Relaxed crystal structures

Ba3SrCa2W2O12 (P1), relaxed in r2SCAN:
{"group": "P1", "cell": {"a": 5.899, "b": 5.933, "c": 10.186, "alpha": 73.32, "beta": 73.38, "gamma": 60.27}, "sites": [["Ba", "1a", 0, 0, 0], ["Ba", "1a", 0.2483, 0.2528, 0.2497], ["Ba", "1a", 0.5037, 0.498, 0.4997], ["Sr", "1a", 0.7371, 0.7574, 0.7557], ["Ca", "1a", 0.3742, 0.3765, 0.8724], ["Ca", "1a", 0.8753, 0.8751, 0.3777], ["W", "1a", 0.1252, 0.1252, 0.6278], ["W", "1a", 0.6261, 0.6258, 0.123], ["O", "1a", -0.0036, 0.455, 0.5011], ["O", "1a", 0.0732, 0.9654, 0.5066], ["O", "1a", 0.1542, 0.3103, 0.745], ["O", "1a", 0.2762, 0.7944, 0.7516], ["O", "1a", 0.2724, 0.7232, 0.2272], ["O", "1a", 0.4852, 0.0344, 0.5312], ["O", "1a", 0.5022, 0.9561, -0.0042], ["O", "1a", 0.5617, 0.4727, 1.0035], ["O", "1a", 0.6925, 0.781, 0.2413], ["O", "1a", 0.7498, 0.2914, 0.2472], ["O", "1a", 0.7749, 0.1885, 0.7291], ["O", "1a", 0.9816, 0.5292, 0.0221]]}

BaSrO2 (P4/mmm), relaxed in r2SCAN:
{"group": "P4/mmm", "cell": {"a": 3.797, "c": 16.112}, "sites": [["Ba", "1a", 0, 0, 0], ["Ba", "2h", 0.5, 0.5, 0.1769], ["Sr", "2g", 0, 0, 0.343], ["Sr", "1d", 0.5, 0.5, 0.5], ["O", "1c", 0.5, 0.5, 0], ["O", "2g", 0, 0, 0.1809], ["O", "2h", 0.5, 0.5, 0.3441], ["O", "1b", 0, 0, 0.5]]}

BaSrO2 (P4/mmm), relaxed in r2SCAN:
{"group": "P4/mmm", "cell": {"a": 3.796, "c": 37.601}, "sites": [["Ba", "1a", 0, 0, 0], ["Ba", "2h", 0.5, 0.5, 0.0756], ["Ba", "2g", 0, 0, 0.1511], ["Ba", "2h", 0.5, 0.5, 0.227], ["Sr", "2g", 0, 0, 0.2981], ["Sr", "2h", 0.5, 0.5, 0.3655], ["Sr", "2g", 0, 0, 0.4327], ["Sr", "1d", 0.5, 0.5, 0.5], ["O", "1c", 0.5, 0.5, 0], ["O", "2g", 0, 0, 0.0761], ["O", "2h", 0.5, 0.5, 0.15], ["O", "2g", 0, 0, 0.2292], ["O", "2h", 0.5, 0.5, 0.2986], ["O", "2g", 0, 0, 0.3653], ["O", "2h", 0.5, 0.5, 0.4328], ["O", "1b", 0, 0, 0.5]]}

Ba9Sr11O20 (P4/mmm), relaxed in r2SCAN:
{"group": "P4/mmm", "cell": {"a": 3.782, "c": 53.534}, "sites": [["Ba", "1a", 0, 0, 0], ["Ba", "2h", 0.5, 0.5, 0.0532], ["Ba", "2g", 0, 0, 0.1065], ["Ba", "2h", 0.5, 0.5, 0.1597], ["Ba", "2g", 0, 0, 0.2132], ["Sr", "2h", 0.5, 0.5, 0.2633], ["Sr", "2g", 0, 0, 0.3107], ["Sr", "2h", 0.5, 0.5, 0.358], ["Sr", "2g", 0, 0, 0.4053], ["Sr", "2h", 0.5, 0.5, 0.4527], ["Sr", "1b", 0, 0, 0.5], ["O", "1c", 0.5, 0.5, 0], ["O", "2g", 0, 0, 0.053], ["O", "2h", 0.5, 0.5, 0.1071], ["O", "2g", 0, 0, 0.1588], ["O", "2h", 0.5, 0.5, 0.2148], ["O", "2g", 0, 0, 0.2636], ["O", "2h", 0.5, 0.5, 0.3106], ["O", "2g", 0, 0, 0.358], ["O", "2h", 0.5, 0.5, 0.4053], ["O", "2g", 0, 0, 0.4527], ["O", "1d", 0.5, 0.5, 0.5]]}

Ba9Sr11O20 (R-3m), relaxed in r2SCAN:
{"group": "R-3m", "cell": {"a": 3.762, "c": 185.539}, "sites": [["Ba", "3a", 0, 0, 0], ["Sr", "6c", 0, 0, 0.3501], ["Ba", "6c", 0, 0, 0.7002], ["Sr", "6c", 0, 0, 0.0503], ["Ba", "6c", 0, 0, 0.4004], ["Sr", "6c", 0, 0, 0.7505], ["Sr", "6c", 0, 0, 0.0996], ["Ba", "6c", 0, 0, 0.4497], ["Sr", "6c", 0, 0, 0.7998], ["Ba", "6c", 0, 0, 0.1499], ["Sr", "3b", 0, 0, 0.5], ["O", "6c", 0, 0, 0.6756], ["O", "6c", 0, 0, 0.0246], ["O", "6c", 0, 0, 0.3758], ["O", "6c", 0, 0, 0.7248], ["O", "6c", 0, 0, 0.076], ["O", "6c", 0, 0, 0.425], ["O", "6c", 0, 0, 0.7741], ["O", "6c", 0, 0, 0.1253], ["O", "6c", 0, 0, 0.4743], ["O", "6c", 0, 0, 0.8255]]}
